Relaxed surfaces of YAgS2 (R-3m)

Miller indices refer to the conventional cell with roughly a = 4.1 Å, c = 22.6 Å. A slab's termination, or an adsorbate's site, needn't be the most stable one. Unless it was free, the lattice is the bulk crystal's, which may come from another functional.

A (0001) slab (2 Ag, 4 S and 2 Y atoms), relaxed in r2SCAN with the first 3 atoms held:
8
Lattice="4.0646 0 0 -2.0323 3.5201 0 0 0 28.0036" pbc="T T F"
Ag 0 2.347 12.829
S 0 2.347 15.174
Y 0 0 16.591
S 0 0 7.685
Y 2.032 1.173 8.987
S 0 2.347 10.505
S 2.032 1.173 18.035
Ag 2.032 1.173 20.416

A (01-12) slab (5 Ag, 10 S and 5 Y atoms), relaxed in r2SCAN:
20
Lattice="4.0646 0 0 0 7.8816 0 0 0 30.1379" pbc="T T F"
S 0 1.104 7.965
Y 2.032 7.472 8.757
Ag 0 3.251 8.894
S 0 5.617 9.054
Ag 2.032 2.307 11.032
S 2.032 7.812 11.351
Y 0 6.006 11.784
S 2.032 4.301 12.337
S 0 6.435 14.48
Ag 0 0.797 15.069
Y 2.032 4.737 15.069
S 0 3.04 15.658
S 2.032 5.174 17.801
Y 0 3.469 18.354
S 2.032 1.663 18.787
Ag 2.032 7.168 19.106
S 0 3.858 21.084
Ag 0 6.224 21.244
Y 2.032 2.003 21.38
S 0 0.489 22.173
